Relaxed structures from a DFT study of CH3CH2O adsorbed on Mo(110) precovered with 5.3 Br per nm²

They can include metastable forms and reference structures, such as a clean host or a free molecule. Learned potentials proposed many of the starting structures, and made any amorphous part.

A slab (Br6C2H5Mo64O), relaxed in rev-vdW-DF2 with the first 32 atoms held:
78
Lattice="10.9074 0 0 -3.6358 10.2836 0 0 0 25" pbc="T T F"
Mo 0 0 6
Mo 2.727 0 6
Mo 5.454 0 6
Mo 8.181 0 6
Mo -0.909 2.571 6
Mo 1.818 2.571 6
Mo 4.545 2.571 6
Mo 7.272 2.571 6
Mo -1.818 5.142 6
Mo 0.909 5.142 6
Mo 3.636 5.142 6
Mo 6.363 5.142 6
Mo -2.727 7.713 6
Mo 0 7.713 6
Mo 2.727 7.713 6
Mo 5.454 7.713 6
Mo 0.909 1.285 8.226
Mo 3.636 1.285 8.226
Mo 6.363 1.285 8.226
Mo 9.089 1.285 8.226
Mo 0 3.856 8.226
Mo 2.727 3.856 8.226
Mo 5.454 3.856 8.226
Mo 8.181 3.856 8.226
Mo -0.909 6.427 8.226
Mo 1.818 6.427 8.226
Mo 4.545 6.427 8.226
Mo 7.272 6.427 8.226
Mo -1.818 8.998 8.226
Mo 0.909 8.998 8.226
Mo 3.636 8.998 8.226
Mo 6.363 8.998 8.226
Mo 10.889 0.013 10.415
Mo -1.801 5.135 10.409
Mo 3.617 5.152 10.423
Mo 2.723 7.728 10.437
Mo 1.833 10.273 10.446
Mo 4.526 10.278 10.43
Mo 2.723 0.007 10.491
Mo -0.906 2.57 10.47
Mo 1.804 2.582 10.533
Mo 4.537 2.573 10.494
Mo 7.275 2.571 10.467
Mo 0.912 5.14 10.479
Mo 6.366 5.136 10.478
Mo -2.72 7.713 10.478
Mo 0.004 7.71 10.472
Mo 5.448 7.715 10.452
Mo 9.138 1.23 12.546
Mo 3.708 1.231 12.601
Mo 5.322 3.919 12.612
Mo 8.16 3.874 12.649
Mo 1.888 6.386 12.565
Mo 7.353 6.374 12.581
Mo 4.53 6.457 12.628
Mo 3.629 9.002 12.554
Mo 6.327 8.999 12.623
Mo -1.925 9.103 12.605
Mo 6.347 1.303 12.714
Mo -0.159 3.979 12.654
Mo -0.929 6.463 12.662
Mo 0.893 9.007 12.718
Mo 0.941 1.258 12.769
Mo 2.776 3.818 12.8
O 2.492 2.043 14.124
Br 6.702 3.228 14.746
Br 6.058 7.288 14.719
Br -0.686 2.025 14.778
Br 1.496 5.045 14.803
Br -0.788 8.129 14.767
Br 2.597 9.745 14.81
C 2.49 1.827 15.571
H 2.26 0.76 15.721
H 4.623 1.609 15.859
H 1.659 2.423 15.972
H 4.015 3.282 16.041
C 3.788 2.221 16.222
H 3.695 2.067 17.309

A slab (Br6C2H5Mo64O), relaxed in rev-vdW-DF2 with the first 32 atoms held:
78
Lattice="10.9074 0 0 -3.6358 10.2836 0 0 0 25" pbc="T T F"
Mo 0 0 6
Mo 2.727 0 6
Mo 5.454 0 6
Mo 8.181 0 6
Mo -0.909 2.571 6
Mo 1.818 2.571 6
Mo 4.545 2.571 6
Mo 7.272 2.571 6
Mo -1.818 5.142 6
Mo 0.909 5.142 6
Mo 3.636 5.142 6
Mo 6.363 5.142 6
Mo -2.727 7.713 6
Mo 0 7.713 6
Mo 2.727 7.713 6
Mo 5.454 7.713 6
Mo 0.909 1.285 8.226
Mo 3.636 1.285 8.226
Mo 6.363 1.285 8.226
Mo 9.089 1.285 8.226
Mo 0 3.856 8.226
Mo 2.727 3.856 8.226
Mo 5.454 3.856 8.226
Mo 8.181 3.856 8.226
Mo -0.909 6.427 8.226
Mo 1.818 6.427 8.226
Mo 4.545 6.427 8.226
Mo 7.272 6.427 8.226
Mo -1.818 8.998 8.226
Mo 0.909 8.998 8.226
Mo 3.636 8.998 8.226
Mo 6.363 8.998 8.226
Mo 8.197 0.001 10.425
Mo 7.247 2.572 10.448
Mo 0.889 5.138 10.442
Mo -2.707 7.716 10.45
Mo 7.268 10.27 10.444
Mo 2.717 0.009 10.471
Mo 5.452 0.017 10.453
Mo 1.821 2.562 10.468
Mo 4.528 2.566 10.491
Mo 10.001 2.558 10.472
Mo 9.087 5.137 10.461
Mo 3.646 5.155 10.476
Mo 6.356 5.155 10.461
Mo 0.002 7.72 10.468
Mo 2.733 7.71 10.466
Mo 5.448 7.694 10.466
Mo 6.464 1.221 12.593
Mo 9.007 1.324 12.614
Mo 0.014 3.872 12.595
Mo 2.628 3.9 12.62
Mo 8.229 3.853 12.615
Mo 1.865 6.388 12.605
Mo 7.233 6.465 12.589
Mo -1.856 9.012 12.616
Mo 0.843 9.018 12.611
Mo 3.572 9.005 12.588
Mo 6.404 8.999 12.596
Mo 0.952 1.255 12.682
Mo 3.688 1.299 12.726
Mo 5.47 3.883 12.672
Mo -0.9 6.43 12.699
Mo 4.555 6.409 12.734
O 5.316 2.145 14.059
Br 10.142 0.321 14.745
Br 2.287 2.322 14.778
Br -1.229 4.58 14.793
Br 6.043 5.541 14.805
Br 3.087 7.479 14.753
Br -0.633 8.246 14.787
C 5.589 2.171 15.493
H 6.309 0.139 15.638
H 6.585 2.628 15.609
H 4.839 2.838 15.945
H 4.561 0.32 15.959
C 5.546 0.788 16.096
H 5.749 0.86 17.175

A slab (Br6C2H5Mo64O), relaxed in rev-vdW-DF2 with the first 32 atoms held:
78
Lattice="10.9074 0 0 -3.6358 10.2836 0 0 0 25" pbc="T T F"
Mo 0 0 6
Mo 2.727 0 6
Mo 5.454 0 6
Mo 8.181 0 6
Mo -0.909 2.571 6
Mo 1.818 2.571 6
Mo 4.545 2.571 6
Mo 7.272 2.571 6
Mo -1.818 5.142 6
Mo 0.909 5.142 6
Mo 3.636 5.142 6
Mo 6.363 5.142 6
Mo -2.727 7.713 6
Mo 0 7.713 6
Mo 2.727 7.713 6
Mo 5.454 7.713 6
Mo 0.909 1.285 8.226
Mo 3.636 1.285 8.226
Mo 6.363 1.285 8.226
Mo 9.089 1.285 8.226
Mo 0 3.856 8.226
Mo 2.727 3.856 8.226
Mo 5.454 3.856 8.226
Mo 8.181 3.856 8.226
Mo -0.909 6.427 8.226
Mo 1.818 6.427 8.226
Mo 4.545 6.427 8.226
Mo 7.272 6.427 8.226
Mo -1.818 8.998 8.226
Mo 0.909 8.998 8.226
Mo 3.636 8.998 8.226
Mo 6.363 8.998 8.226
Mo 0.905 5.138 10.408
Mo 9.088 5.135 10.448
Mo 6.354 5.161 10.448
Mo -2.712 7.723 10.43
Mo 7.245 10.277 10.446
Mo 5.455 0.012 10.464
Mo 1.813 2.568 10.465
Mo 4.532 2.563 10.486
Mo 7.269 2.572 10.473
Mo 9.993 2.578 10.46
Mo 3.646 5.149 10.48
Mo 0.008 7.71 10.467
Mo 2.733 7.711 10.485
Mo 5.435 7.71 10.496
Mo -0.921 10.28 10.455
Mo 4.556 10.278 10.451
Mo 6.44 1.232 12.589
Mo 0.982 1.276 12.573
Mo -0.056 3.9 12.629
Mo 2.591 3.876 12.606
Mo 8.154 3.873 12.593
Mo -0.867 6.441 12.597
Mo 1.837 6.368 12.604
Mo 7.263 6.427 12.587
Mo -1.888 9.047 12.632
Mo 0.842 9.036 12.618
Mo 6.446 8.963 12.596
Mo 3.691 1.303 12.746
Mo 9.078 1.32 12.697
Mo 5.437 3.862 12.686
Mo 4.552 6.379 12.714
Mo 3.55 9.047 12.693
O 5.27 2.134 14.074
Br 2.172 2.25 14.764
Br 9.417 3.244 14.817
Br 6.09 5.511 14.795
Br 3.017 7.288 14.772
Br -0.673 8.086 14.751
Br 5.402 9.873 14.781
C 5.493 2.138 15.518
H 6.074 0.057 15.677
H 6.507 2.541 15.674
H 4.765 2.846 15.945
H 4.335 0.357 15.953
C 5.346 0.758 16.113
H 5.528 0.816 17.198

A slab (Br6C2H5Mo64O), relaxed in rev-vdW-DF2 with the first 32 atoms held:
78
Lattice="10.9074 0 0 -3.6358 10.2836 0 0 0 25" pbc="T T F"
Mo 0 0 6
Mo 2.727 0 6
Mo 5.454 0 6
Mo 8.181 0 6
Mo -0.909 2.571 6
Mo 1.818 2.571 6
Mo 4.545 2.571 6
Mo 7.272 2.571 6
Mo -1.818 5.142 6
Mo 0.909 5.142 6
Mo 3.636 5.142 6
Mo 6.363 5.142 6
Mo -2.727 7.713 6
Mo 0 7.713 6
Mo 2.727 7.713 6
Mo 5.454 7.713 6
Mo 0.909 1.285 8.226
Mo 3.636 1.285 8.226
Mo 6.363 1.285 8.226
Mo 9.089 1.285 8.226
Mo 0 3.856 8.226
Mo 2.727 3.856 8.226
Mo 5.454 3.856 8.226
Mo 8.181 3.856 8.226
Mo -0.909 6.427 8.226
Mo 1.818 6.427 8.226
Mo 4.545 6.427 8.226
Mo 7.272 6.427 8.226
Mo -1.818 8.998 8.226
Mo 0.909 8.998 8.226
Mo 3.636 8.998 8.226
Mo 6.363 8.998 8.226
Mo 4.55 2.563 10.437
Mo 9.976 2.579 10.448
Mo 3.634 5.126 10.441
Mo 0.908 5.151 10.448
Mo -2.714 7.718 10.422
Mo 2.736 7.729 10.434
Mo 4.538 10.271 10.441
Mo 2.713 0 10.522
Mo 5.443 0.023 10.471
Mo 1.824 2.563 10.493
Mo 7.277 2.582 10.473
Mo 6.372 5.133 10.467
Mo 9.085 5.116 10.457
Mo -0.008 7.725 10.465
Mo 5.466 7.705 10.467
Mo -3.611 10.276 10.483
Mo 6.384 1.229 12.619
Mo 0.862 1.329 12.6
Mo 9.078 1.277 12.579
Mo 2.848 3.787 12.633
Mo 5.434 3.923 12.595
Mo 1.831 6.374 12.594
Mo 7.324 6.422 12.59
Mo -0.937 6.492 12.577
Mo 4.527 6.484 12.591
Mo 0.993 8.871 12.601
Mo 6.42 8.924 12.626
Mo 3.568 9.041 12.634
Mo 0 3.916 12.668
Mo 8.223 3.85 12.706
Mo 3.626 1.343 12.78
Mo -1.878 9.027 12.803
O 2.049 0.487 14.115
Br 6.786 4.888 14.745
Br 9.599 2.693 14.77
Br 1.696 4.772 14.756
Br -0.404 7.924 14.772
Br 4.831 8.179 14.753
Br 5.206 1.407 14.939
C 1.903 0.659 15.563
H 10.68 0.231 15.652
H 1.823 1.744 15.736
H 2.844 0.306 16.011
H -2.818 9.107 15.971
C -2.922 10.192 16.117
H 0.649 0.106 17.198

A slab (Br6Mo64), relaxed in rev-vdW-DF2 with the first 32 atoms held:
70
Lattice="10.9074 0 0 -3.6358 10.2836 0 0 0 25" pbc="T T F"
Mo 0 0 6
Mo 2.727 0 6
Mo 5.454 0 6
Mo 8.181 0 6
Mo -0.909 2.571 6
Mo 1.818 2.571 6
Mo 4.545 2.571 6
Mo 7.272 2.571 6
Mo -1.818 5.142 6
Mo 0.909 5.142 6
Mo 3.636 5.142 6
Mo 6.363 5.142 6
Mo -2.727 7.713 6
Mo 0 7.713 6
Mo 2.727 7.713 6
Mo 5.454 7.713 6
Mo 0.909 1.285 8.226
Mo 3.636 1.285 8.226
Mo 6.363 1.285 8.226
Mo 9.089 1.285 8.226
Mo 0 3.856 8.226
Mo 2.727 3.856 8.226
Mo 5.454 3.856 8.226
Mo 8.181 3.856 8.226
Mo -0.909 6.427 8.226
Mo 1.818 6.427 8.226
Mo 4.545 6.427 8.226
Mo 7.272 6.427 8.226
Mo -1.818 8.998 8.226
Mo 0.909 8.998 8.226
Mo 3.636 8.998 8.226
Mo 6.363 8.998 8.226
Mo 5.469 0.009 10.431
Mo 8.191 0.008 10.449
Mo 4.533 2.563 10.45
Mo 7.256 2.562 10.43
Mo 0.891 5.14 10.447
Mo -2.708 7.715 10.446
Mo 2.724 0.009 10.481
Mo -0.907 2.562 10.483
Mo 1.821 2.573 10.461
Mo 6.358 5.144 10.472
Mo 9.086 5.133 10.472
Mo 3.639 5.157 10.47
Mo 0.005 7.72 10.47
Mo 2.733 7.71 10.473
Mo 5.451 7.697 10.469
Mo 7.268 10.281 10.46
Mo 3.729 1.236 12.61
Mo 6.364 1.285 12.605
Mo 8.994 1.337 12.609
Mo 5.512 3.845 12.569
Mo 0.042 3.857 12.601
Mo 2.667 3.863 12.621
Mo 1.87 6.373 12.606
Mo 7.223 6.484 12.602
Mo -1.858 8.996 12.604
Mo 0.862 9.022 12.648
Mo 3.581 9.006 12.574
Mo 6.422 8.991 12.62
Mo 0.91 1.283 12.713
Mo 8.225 3.835 12.655
Mo -0.905 6.429 12.708
Mo 4.547 6.426 12.736
Br 10.166 0.364 14.738
Br 2.554 2.205 14.741
Br 6.01 5.362 14.749
Br -1.193 4.593 14.783
Br 3.095 7.487 14.753
Br -0.615 8.263 14.783
